Relaxed structures from a DFT study of Rh(C2H4)2Cp adsorbed on Rh(111) precovered with 1.9 (Cp) per nm²

They can include metastable forms and reference structures, such as a clean host or a free molecule. Learned potentials proposed many of the starting structures, and made any amorphous part.

A slab (C24H28Rh101), relaxed in rev-vdW-DF2 with the first 50 atoms held:
153
Lattice="13.4753 0 0 -6.7377 11.67 0 0 0 27.5" pbc="T T F"
Rh 0 1.556 6
Rh 2.695 1.556 6
Rh 5.39 1.556 6
Rh 8.085 1.556 6
Rh 10.78 1.556 6
Rh -1.347 3.89 6
Rh 1.348 3.89 6
Rh 4.043 3.89 6
Rh 6.738 3.89 6
Rh 9.433 3.89 6
Rh -2.695 6.224 6
Rh 0 6.224 6
Rh 2.695 6.224 6
Rh 5.39 6.224 6
Rh 8.085 6.224 6
Rh -4.043 8.558 6
Rh -1.347 8.558 6
Rh 1.348 8.558 6
Rh 4.043 8.558 6
Rh 6.738 8.558 6
Rh -5.39 10.892 6
Rh -2.695 10.892 6
Rh 0 10.892 6
Rh 2.695 10.892 6
Rh 5.39 10.892 6
Rh 1.348 0.778 8.2
Rh 4.043 0.778 8.2
Rh 6.738 0.778 8.2
Rh 9.433 0.778 8.2
Rh 12.128 0.778 8.2
Rh 0 3.112 8.2
Rh 2.695 3.112 8.2
Rh 5.39 3.112 8.2
Rh 8.085 3.112 8.2
Rh 10.78 3.112 8.2
Rh -1.347 5.446 8.2
Rh 1.348 5.446 8.2
Rh 4.043 5.446 8.2
Rh 6.738 5.446 8.2
Rh 9.433 5.446 8.2
Rh -2.695 7.78 8.2
Rh 0 7.78 8.2
Rh 2.695 7.78 8.2
Rh 5.39 7.78 8.2
Rh 8.085 7.78 8.2
Rh -4.043 10.114 8.2
Rh -1.347 10.114 8.2
Rh 1.348 10.114 8.2
Rh 4.043 10.114 8.2
Rh 6.738 10.114 8.2
Rh -4.043 7.001 10.339
Rh 2.696 0.008 10.386
Rh 8.091 0.002 10.388
Rh 10.781 -0.001 10.39
Rh 1.351 2.331 10.378
Rh 4.035 2.335 10.373
Rh 6.745 2.326 10.357
Rh 9.436 2.331 10.374
Rh 12.115 2.318 10.374
Rh 0.008 4.653 10.38
Rh 2.693 4.665 10.373
Rh 5.387 4.672 10.368
Rh 8.095 4.661 10.369
Rh 10.774 4.657 10.37
Rh -1.346 7.004 10.362
Rh 1.348 7.01 10.353
Rh 4.035 7.019 10.373
Rh 6.732 7.01 10.37
Rh -2.687 9.337 10.357
Rh 0.002 9.345 10.378
Rh 2.699 9.336 10.389
Rh 5.39 9.335 10.375
Rh 8.074 9.334 10.37
Rh -1.331 11.666 10.368
Rh 6.727 11.668 10.362
Rh -0.014 1.538 12.511
Rh 5.402 1.565 12.497
Rh -1.34 3.904 12.498
Rh 6.713 3.909 12.5
Rh -2.712 6.231 12.511
Rh -0.014 6.204 12.501
Rh 2.679 6.243 12.511
Rh 5.385 6.199 12.501
Rh 8.101 6.231 12.506
Rh -4.042 8.535 12.505
Rh -5.368 10.886 12.504
Rh -2.711 10.88 12.503
Rh 2.695 10.888 12.487
Rh 8.066 1.574 12.606
Rh 4.052 3.896 12.594
Rh -1.372 8.511 12.626
Rh 1.313 8.529 12.605
Rh 5.407 10.891 12.61
Rh 2.692 1.53 12.715
Rh 10.785 1.558 12.709
Rh 1.332 3.907 12.705
Rh 9.422 3.922 12.696
Rh 4.038 8.541 12.713
Rh 6.767 8.544 12.691
Rh -0.014 10.902 12.667
C 8.551 1.906 14.642
C 3.567 3.599 14.635
C 0.653 8.828 14.649
C 5.446 10.286 14.644
C 9.91 1.32 14.701
C 1.939 1.868 14.735
C 3.351 2.137 14.704
C 10.883 2.377 14.727
C 1.232 3.166 14.732
C 8.747 3.373 14.695
C 10.155 3.663 14.725
C 2.222 4.207 14.694
C 4.723 8.018 14.727
C 6.199 8.03 14.723
C -0.791 8.466 14.725
C 4.271 9.384 14.706
C 6.63 9.401 14.695
C 0.698 10.306 14.773
C -0.658 10.837 14.839
H 1.602 10.882 14.954
H 5.817 0.197 15.071
H 10.104 0.328 15.109
H 4.105 1.458 15.104
H 7.973 4.049 15.063
H 10.59 4.584 15.116
H 2.052 5.222 15.058
H 4.151 7.183 15.138
H 6.793 7.201 15.109
H -1.104 7.488 15.098
H 1.411 8.195 15.129
C -1.532 9.691 15.07
H 3.317 9.701 15.127
H 7.601 9.743 15.06
H 1.495 0.963 15.154
H 7.74 1.462 15.232
H 11.882 2.271 15.152
H 0.238 3.295 15.159
H 4.401 4.055 15.181
H -2.617 9.747 15.17
H 5.454 11.216 15.226
Rh -0.26 9.75 16.813
H 2.329 9.093 17.323
H -2.785 10.454 17.488
H 1.648 11.495 17.601
H -2.037 8.107 17.995
C 1.513 9.36 18.003
C -1.882 10.28 18.081
C 1.124 10.701 18.144
C -1.463 8.961 18.369
H 1.322 8.635 18.796
H -1.621 11.101 18.753
H 0.624 11.033 19.058
H -0.891 8.758 19.279

A slab (C24H28Rh101), relaxed in rev-vdW-DF2 with the first 50 atoms held:
153
Lattice="13.4753 0 0 -6.7377 11.67 0 0 0 27.5" pbc="T T F"
Rh 0 1.556 6
Rh 2.695 1.556 6
Rh 5.39 1.556 6
Rh 8.085 1.556 6
Rh 10.78 1.556 6
Rh -1.347 3.89 6
Rh 1.348 3.89 6
Rh 4.043 3.89 6
Rh 6.738 3.89 6
Rh 9.433 3.89 6
Rh -2.695 6.224 6
Rh 0 6.224 6
Rh 2.695 6.224 6
Rh 5.39 6.224 6
Rh 8.085 6.224 6
Rh -4.043 8.558 6
Rh -1.347 8.558 6
Rh 1.348 8.558 6
Rh 4.043 8.558 6
Rh 6.738 8.558 6
Rh -5.39 10.892 6
Rh -2.695 10.892 6
Rh 0 10.892 6
Rh 2.695 10.892 6
Rh 5.39 10.892 6
Rh 1.348 0.778 8.2
Rh 4.043 0.778 8.2
Rh 6.738 0.778 8.2
Rh 9.433 0.778 8.2
Rh 12.128 0.778 8.2
Rh 0 3.112 8.2
Rh 2.695 3.112 8.2
Rh 5.39 3.112 8.2
Rh 8.085 3.112 8.2
Rh 10.78 3.112 8.2
Rh -1.347 5.446 8.2
Rh 1.348 5.446 8.2
Rh 4.043 5.446 8.2
Rh 6.738 5.446 8.2
Rh 9.433 5.446 8.2
Rh -2.695 7.78 8.2
Rh 0 7.78 8.2
Rh 2.695 7.78 8.2
Rh 5.39 7.78 8.2
Rh 8.085 7.78 8.2
Rh -4.043 10.114 8.2
Rh -1.347 10.114 8.2
Rh 1.348 10.114 8.2
Rh 4.043 10.114 8.2
Rh 6.738 10.114 8.2
Rh 6.736 2.335 10.338
Rh 2.688 0.007 10.363
Rh 13.472 -0.001 10.374
Rh -1.347 2.344 10.359
Rh 4.036 2.344 10.37
Rh 9.431 2.342 10.371
Rh 1.338 2.352 10.373
Rh 0.004 4.663 10.388
Rh 2.695 4.666 10.374
Rh 5.38 4.665 10.372
Rh 8.095 4.665 10.368
Rh 10.78 4.666 10.374
Rh -4.027 6.99 10.37
Rh -1.352 6.993 10.385
Rh 1.347 6.998 10.388
Rh 4.032 7 10.36
Rh 6.738 7.011 10.388
Rh -2.692 9.325 10.356
Rh 0.004 9.336 10.371
Rh 2.685 9.322 10.368
Rh 5.394 9.337 10.376
Rh 8.074 9.334 10.373
Rh -1.338 11.666 10.37
Rh 1.342 11.667 10.366
Rh 4.052 11.665 10.379
Rh 2.691 1.53 12.499
Rh 10.762 1.534 12.504
Rh -0.012 1.573 12.512
Rh 5.402 1.561 12.508
Rh 8.06 1.566 12.509
Rh 6.732 3.866 12.509
Rh -0.007 6.217 12.484
Rh 5.41 6.22 12.504
Rh 8.061 6.226 12.502
Rh 4.027 8.541 12.506
Rh -4.033 8.56 12.503
Rh -1.383 8.569 12.547
Rh -2.724 10.908 12.498
Rh 2.701 10.908 12.488
Rh -1.363 3.868 12.6
Rh 2.711 6.226 12.606
Rh -5.38 10.899 12.589
Rh 1.343 3.877 12.714
Rh 4.069 3.878 12.692
Rh 9.401 3.864 12.698
Rh -2.712 6.223 12.723
Rh 6.73 8.538 12.714
Rh 1.34 8.559 12.668
Rh -0.012 10.917 12.699
Rh 5.37 10.912 12.707
C -1.885 4.107 14.639
C 2.754 5.638 14.642
C -5.863 10.617 14.631
C 2.016 3.374 14.73
C 3.493 3.377 14.724
C 10.227 3.535 14.694
C 9.265 4.603 14.732
C 1.574 4.743 14.706
C 3.934 4.745 14.693
C -2.064 5.576 14.708
C 10.006 5.88 14.739
C 0.443 8.305 14.722
C 5.995 8.876 14.737
C 7.405 9.154 14.7
C 5.281 10.172 14.735
C 6.265 11.219 14.693
C 1.469 9.345 14.793
C -0.64 10.435 14.762
C 0.799 10.663 14.763
C -0.853 8.985 14.87
H 0.604 7.261 14.977
H -1.824 8.506 15.013
H 12.829 0.563 15.059
H 1.44 2.545 15.144
H 4.082 2.545 15.113
H 10.033 2.523 15.054
H 8.251 4.512 15.123
H 0.619 5.069 15.119
H 4.906 5.082 15.057
H -1.3 6.23 15.13
H 8.17 8.479 15.086
H 2.514 9.191 15.058
H -1.388 11.166 15.067
H 1.287 11.588 15.067
H -1.085 3.625 15.214
H 2.767 6.565 15.229
H -3.892 6.789 15.17
H 5.557 7.969 15.158
H 4.289 10.297 15.171
H -5.03 11.077 15.176
Rh 0.222 9.386 16.758
H -1.834 7.717 17.307
H 2.323 10.952 17.4
H 2.571 8.47 17.709
H -2.139 10.167 17.786
C -1.122 8.243 17.949
C 1.62 10.403 18.033
C 1.752 9.01 18.193
C -1.292 9.623 18.215
H -0.609 7.601 18.668
H 1.125 11.007 18.796
H 1.361 8.525 19.091
H -0.913 10.047 19.15

A slab (C24H28Rh101), relaxed in rev-vdW-DF2 with the first 50 atoms held:
153
Lattice="13.4753 0 0 -6.7377 11.67 0 0 0 27.5" pbc="T T F"
Rh 0 1.556 6
Rh 2.695 1.556 6
Rh 5.39 1.556 6
Rh 8.085 1.556 6
Rh 10.78 1.556 6
Rh -1.347 3.89 6
Rh 1.348 3.89 6
Rh 4.043 3.89 6
Rh 6.738 3.89 6
Rh 9.433 3.89 6
Rh -2.695 6.224 6
Rh 0 6.224 6
Rh 2.695 6.224 6
Rh 5.39 6.224 6
Rh 8.085 6.224 6
Rh -4.043 8.558 6
Rh -1.347 8.558 6
Rh 1.348 8.558 6
Rh 4.043 8.558 6
Rh 6.738 8.558 6
Rh -5.39 10.892 6
Rh -2.695 10.892 6
Rh 0 10.892 6
Rh 2.695 10.892 6
Rh 5.39 10.892 6
Rh 1.348 0.778 8.2
Rh 4.043 0.778 8.2
Rh 6.738 0.778 8.2
Rh 9.433 0.778 8.2
Rh 12.128 0.778 8.2
Rh 0 3.112 8.2
Rh 2.695 3.112 8.2
Rh 5.39 3.112 8.2
Rh 8.085 3.112 8.2
Rh 10.78 3.112 8.2
Rh -1.347 5.446 8.2
Rh 1.348 5.446 8.2
Rh 4.043 5.446 8.2
Rh 6.738 5.446 8.2
Rh 9.433 5.446 8.2
Rh -2.695 7.78 8.2
Rh 0 7.78 8.2
Rh 2.695 7.78 8.2
Rh 5.39 7.78 8.2
Rh 8.085 7.78 8.2
Rh -4.043 10.114 8.2
Rh -1.347 10.114 8.2
Rh 1.348 10.114 8.2
Rh 4.043 10.114 8.2
Rh 6.738 10.114 8.2
Rh 12.124 2.334 10.34
Rh 8.079 0.001 10.37
Rh 1.344 2.346 10.37
Rh 4.043 2.346 10.359
Rh 9.427 2.344 10.371
Rh 6.731 2.354 10.372
Rh 0.01 4.665 10.367
Rh 2.698 4.67 10.376
Rh 5.394 4.67 10.394
Rh 8.084 4.669 10.376
Rh 10.768 4.662 10.371
Rh -1.346 7.002 10.371
Rh 1.368 6.992 10.369
Rh 4.043 6.998 10.396
Rh 6.735 7.002 10.393
Rh 9.422 7.001 10.364
Rh -2.688 9.338 10.377
Rh 0.002 9.329 10.365
Rh 2.706 9.328 10.358
Rh 5.392 9.331 10.376
Rh 8.073 9.322 10.374
Rh -4.039 11.665 10.379
Rh -1.344 11.667 10.371
Rh 4.05 11.663 10.371
Rh 6.726 11.663 10.368
Rh 2.67 1.545 12.499
Rh 8.075 1.528 12.502
Rh -0.026 1.569 12.511
Rh 5.382 1.577 12.505
Rh 10.789 1.565 12.508
Rh -1.353 3.871 12.507
Rh -2.671 6.23 12.502
Rh -0.023 6.234 12.5
Rh 5.388 6.226 12.495
Rh -4.044 8.546 12.515
Rh 1.358 8.564 12.502
Rh -5.396 10.912 12.493
Rh 2.662 10.909 12.503
Rh 4.027 3.869 12.603
Rh 8.104 6.229 12.605
Rh -1.338 8.543 12.617
Rh 4.021 8.578 12.603
Rh -0.009 10.878 12.615
Rh 1.315 3.869 12.699
Rh 6.735 3.879 12.716
Rh 9.46 3.88 12.693
Rh 2.682 6.228 12.713
Rh 6.742 8.564 12.711
Rh -2.73 10.928 12.658
Rh 5.374 10.928 12.7
C 3.496 4.115 14.642
C 8.148 5.641 14.642
C 4.492 8.911 14.641
C -0.646 10.449 14.637
C 7.411 3.38 14.734
C 8.888 3.382 14.728
C 2.129 3.552 14.699
C 1.174 4.627 14.73
C 6.968 4.748 14.706
C 9.328 4.75 14.695
C 3.326 5.585 14.703
C 1.922 5.9 14.733
C 5.845 8.314 14.7
C -1.139 9.039 14.714
C 6.827 9.364 14.735
C 4.696 10.374 14.699
C 6.106 10.654 14.732
C -1.849 11.299 14.797
H 4.908 0.713 14.928
C -3.041 10.461 14.859
H 1.927 2.543 15.065
H 9.477 2.55 15.116
H 0.158 4.543 15.119
H 6.013 5.077 15.114
H 10.301 5.089 15.056
H 4.095 6.242 15.107
H 6.025 7.316 15.097
H -0.492 8.258 15.125
C -2.56 9.107 15.112
H 0.309 10.735 15.1
H -4.045 10.82 15.076
H 3.927 11.056 15.066
H 6.544 11.573 15.126
H 6.835 2.551 15.151
H 4.294 3.633 15.22
H 8.158 6.573 15.221
H 1.508 6.82 15.15
H -3.203 8.23 15.211
H 3.667 8.465 15.209
H 7.823 9.251 15.166
Rh -1.92 10.236 16.825
H 6.628 0.559 17.194
H 4.199 1.089 17.552
H -3.706 8.335 17.581
C -0.696 11.661 17.923
C 4.68 0.277 18.107
H -1.285 7.971 18.147
C -3.151 9.095 18.137
C -1.791 8.889 18.46
H -0.113 11.179 18.709
H -3.775 9.742 18.76
H 4.187 0.02 19.049
H -1.365 9.36 19.35

A slab (C24H28Rh101), relaxed in rev-vdW-DF2 with the first 50 atoms held:
153
Lattice="13.4753 0 0 -6.7377 11.67 0 0 0 27.5" pbc="T T F"
Rh 0 1.556 6
Rh 2.695 1.556 6
Rh 5.39 1.556 6
Rh 8.085 1.556 6
Rh 10.78 1.556 6
Rh -1.347 3.89 6
Rh 1.348 3.89 6
Rh 4.043 3.89 6
Rh 6.738 3.89 6
Rh 9.433 3.89 6
Rh -2.695 6.224 6
Rh 0 6.224 6
Rh 2.695 6.224 6
Rh 5.39 6.224 6
Rh 8.085 6.224 6
Rh -4.043 8.558 6
Rh -1.347 8.558 6
Rh 1.348 8.558 6
Rh 4.043 8.558 6
Rh 6.738 8.558 6
Rh -5.39 10.892 6
Rh -2.695 10.892 6
Rh 0 10.892 6
Rh 2.695 10.892 6
Rh 5.39 10.892 6
Rh 1.348 0.778 8.2
Rh 4.043 0.778 8.2
Rh 6.738 0.778 8.2
Rh 9.433 0.778 8.2
Rh 12.128 0.778 8.2
Rh 0 3.112 8.2
Rh 2.695 3.112 8.2
Rh 5.39 3.112 8.2
Rh 8.085 3.112 8.2
Rh 10.78 3.112 8.2
Rh -1.347 5.446 8.2
Rh 1.348 5.446 8.2
Rh 4.043 5.446 8.2
Rh 6.738 5.446 8.2
Rh 9.433 5.446 8.2
Rh -2.695 7.78 8.2
Rh 0 7.78 8.2
Rh 2.695 7.78 8.2
Rh 5.39 7.78 8.2
Rh 8.085 7.78 8.2
Rh -4.043 10.114 8.2
Rh -1.347 10.114 8.2
Rh 1.348 10.114 8.2
Rh 4.043 10.114 8.2
Rh 6.738 10.114 8.2
Rh 5.392 9.334 10.338
Rh 2.699 0.001 10.377
Rh 5.381 0.005 10.37
Rh 10.782 0.001 10.366
Rh -1.346 2.332 10.373
Rh 1.362 2.33 10.367
Rh 4.03 2.337 10.392
Rh 6.732 2.342 10.382
Rh 9.437 2.326 10.362
Rh -2.698 4.673 10.363
Rh 0.006 4.678 10.377
Rh 2.704 4.664 10.358
Rh 5.389 4.666 10.373
Rh 8.071 4.657 10.374
Rh -4.038 7.002 10.368
Rh -1.345 7.002 10.374
Rh 1.34 6.996 10.379
Rh 4.051 6.995 10.37
Rh 6.731 6.994 10.371
Rh -5.381 9.343 10.377
Rh -2.682 9.338 10.391
Rh -0.016 9.331 10.373
Rh 2.685 9.339 10.371
Rh -6.718 11.664 10.363
Rh 1.351 11.666 10.37
Rh 5.409 1.547 12.501
Rh -0.015 1.569 12.496
Rh 8.075 1.563 12.53
Rh -1.35 3.862 12.509
Rh 1.354 3.899 12.51
Rh 9.438 3.885 12.515
Rh 2.684 6.24 12.502
Rh 8.104 6.234 12.504
Rh -4.07 8.54 12.498
Rh 1.368 8.584 12.509
Rh 4.044 8.577 12.511
Rh 6.719 8.57 12.515
Rh -0.003 10.896 12.522
Rh 5.397 10.867 12.487
Rh 10.783 1.555 12.621
Rh 4.023 3.917 12.597
Rh -2.71 6.202 12.606
Rh -2.686 10.902 12.603
Rh 2.693 10.903 12.642
Rh 2.687 1.572 12.711
Rh 6.739 3.894 12.705
Rh 0.014 6.205 12.697
Rh 5.387 6.265 12.697
Rh -1.346 8.559 12.712
Rh -5.409 10.876 12.701
C 4.476 4.267 14.635
C -2.187 6.439 14.639
C -3.21 11.173 14.641
C 3.327 0.966 14.705
C 10.689 0.965 14.716
C 1.918 1.253 14.735
C 5.816 3.646 14.688
C 6.819 4.677 14.729
C 4.706 5.726 14.698
C -0.821 5.873 14.695
C 6.12 5.979 14.729
C 0.133 6.948 14.734
C -2.019 7.905 14.703
C -0.617 8.221 14.739
C -4.566 10.58 14.695
C 3.106 11.407 14.733
C -5.542 11.636 14.732
H 11.764 0.893 14.918
H 5.967 2.629 15.048
H 3.563 10.434 14.962
H 4.09 1.628 15.109
H 1.478 2.168 15.137
H 7.821 4.556 15.146
H -0.62 4.862 15.057
H 3.953 6.422 15.072
H 1.145 6.867 15.133
H 6.577 6.889 15.121
H -2.801 8.551 15.097
H -4.761 9.572 15.066
H -6.545 11.521 15.145
H 3.643 3.832 15.199
H -3 5.961 15.198
H -0.199 9.138 15.158
H -2.391 10.726 15.217
C 8.582 0.132 15.386
C 9.896 2.019 15.369
H 10.221 3.055 15.459
H 0.979 11.148 15.494
C 8.56 1.55 15.56
H 7.712 2.149 15.877
Rh 9.88 0.624 17.076
H 2.612 9.653 17.367
H 12.437 1.193 17.799
H 10.764 3.063 17.895
C 2.943 10.399 18.096
H 0.97 11.294 18.324
C 11.52 1.084 18.387
C 10.581 2.131 18.435
C 2.024 11.332 18.613
H 3.838 10.128 18.657
H 11.592 0.376 19.216
H 9.902 2.228 19.286
H 8.948 0.131 19.583

A slab (C24H28Rh101), relaxed in rev-vdW-DF2 with the first 50 atoms held:
153
Lattice="13.4753 0 0 -6.7377 11.67 0 0 0 27.5" pbc="T T F"
Rh 0 1.556 6
Rh 2.695 1.556 6
Rh 5.39 1.556 6
Rh 8.085 1.556 6
Rh 10.78 1.556 6
Rh -1.347 3.89 6
Rh 1.348 3.89 6
Rh 4.043 3.89 6
Rh 6.738 3.89 6
Rh 9.433 3.89 6
Rh -2.695 6.224 6
Rh 0 6.224 6
Rh 2.695 6.224 6
Rh 5.39 6.224 6
Rh 8.085 6.224 6
Rh -4.043 8.558 6
Rh -1.347 8.558 6
Rh 1.348 8.558 6
Rh 4.043 8.558 6
Rh 6.738 8.558 6
Rh -5.39 10.892 6
Rh -2.695 10.892 6
Rh 0 10.892 6
Rh 2.695 10.892 6
Rh 5.39 10.892 6
Rh 1.348 0.778 8.2
Rh 4.043 0.778 8.2
Rh 6.738 0.778 8.2
Rh 9.433 0.778 8.2
Rh 12.128 0.778 8.2
Rh 0 3.112 8.2
Rh 2.695 3.112 8.2
Rh 5.39 3.112 8.2
Rh 8.085 3.112 8.2
Rh 10.78 3.112 8.2
Rh -1.347 5.446 8.2
Rh 1.348 5.446 8.2
Rh 4.043 5.446 8.2
Rh 6.738 5.446 8.2
Rh 9.433 5.446 8.2
Rh -2.695 7.78 8.2
Rh 0 7.78 8.2
Rh 2.695 7.78 8.2
Rh 5.39 7.78 8.2
Rh 8.085 7.78 8.2
Rh -4.043 10.114 8.2
Rh -1.347 10.114 8.2
Rh 1.348 10.114 8.2
Rh 4.043 10.114 8.2
Rh 6.738 10.114 8.2
Rh 5.383 0.003 10.379
Rh 10.779 0 10.374
Rh 1.343 2.325 10.355
Rh 4.044 2.344 10.365
Rh 6.742 2.343 10.382
Rh 9.443 2.326 10.369
Rh 12.113 2.324 10.375
Rh -2.699 4.674 10.354
Rh 0 4.667 10.354
Rh 2.71 4.66 10.371
Rh 5.393 4.666 10.371
Rh 8.075 4.659 10.382
Rh -1.349 7.019 10.374
Rh 1.354 7.003 10.355
Rh 4.052 7.005 10.366
Rh 6.733 7 10.366
Rh 9.425 7.008 10.37
Rh -5.384 9.331 10.365
Rh -2.695 9.337 10.373
Rh -0.009 9.335 10.364
Rh 5.391 9.343 10.368
Rh 2.693 9.351 10.38
Rh -4.027 11.663 10.377
Rh 1.353 11.662 10.378
Rh 6.735 11.66 10.371
Rh 5.385 1.547 12.504
Rh 0.021 1.578 12.513
Rh 2.674 1.561 12.517
Rh 8.076 1.568 12.505
Rh -1.345 3.906 12.526
Rh 1.329 3.886 12.52
Rh 9.446 3.901 12.519
Rh -2.692 6.196 12.514
Rh 0.006 6.213 12.522
Rh 2.663 6.232 12.507
Rh 8.103 6.237 12.518
Rh 1.347 8.538 12.514
Rh 4.038 8.535 12.513
Rh 6.739 8.558 12.525
Rh -5.408 10.901 12.513
Rh 0.014 10.898 12.502
Rh 5.374 6.24 12.598
Rh -4.056 8.545 12.617
Rh 5.405 10.884 12.603
Rh 10.792 1.576 12.7
Rh 4.013 3.879 12.688
Rh 6.749 3.897 12.704
Rh -1.331 8.544 12.678
Rh -2.702 10.911 12.7
Rh 2.687 10.88 12.706
C 5.289 5.656 14.626
C -3.495 8.83 14.638
C 4.913 11.173 14.641
C 9.33 0.003 14.737
C 11.477 0.97 14.701
C 10.074 1.279 14.739
C 4.641 3.376 14.725
C 6.118 3.432 14.735
C 4.144 4.724 14.69
C 6.503 4.818 14.697
C -2.124 8.278 14.686
C -1.18 9.361 14.712
C -3.342 10.299 14.702
C -1.941 10.627 14.723
C 3.55 10.601 14.704
H 12.259 1.637 15.069
H 9.659 2.204 15.146
H 4.083 2.524 15.117
H 3.163 5.026 15.061
H 7.454 5.199 15.068
H -1.912 7.274 15.055
H -0.163 9.283 15.1
H 3.36 9.594 15.081
H -4.13 10.955 15.077
H -1.527 11.553 15.127
H 1.583 11.587 15.145
H 6.731 2.632 15.154
H 5.232 6.61 15.159
H -4.28 8.333 15.215
H 5.73 10.696 15.195
H 9.376 5.796 15.568
H 6.947 7.928 15.623
C 9.737 5.701 16.6
H -2.648 5.749 16.682
C 7.025 7.976 16.71
H -5.311 9.871 17.042
H 8.049 4.516 17.312
H 5.985 6.098 17.389
H -2.053 7.649 17.549
C 7.663 8.997 17.451
C 9.013 4.964 17.571
C 6.527 7.004 17.649
Rh 8.757 7.05 17.925
C -2.801 7.884 18.307
H 9.54 4.452 18.378
H -2.909 8.953 18.51
C 7.559 8.662 18.851
C 6.801 7.458 18.974
H -2.636 5.965 19.319
C -3.131 6.94 19.315
H 7.939 9.264 19.674
H 6.508 6.97 19.899
H -3.457 7.279 20.301
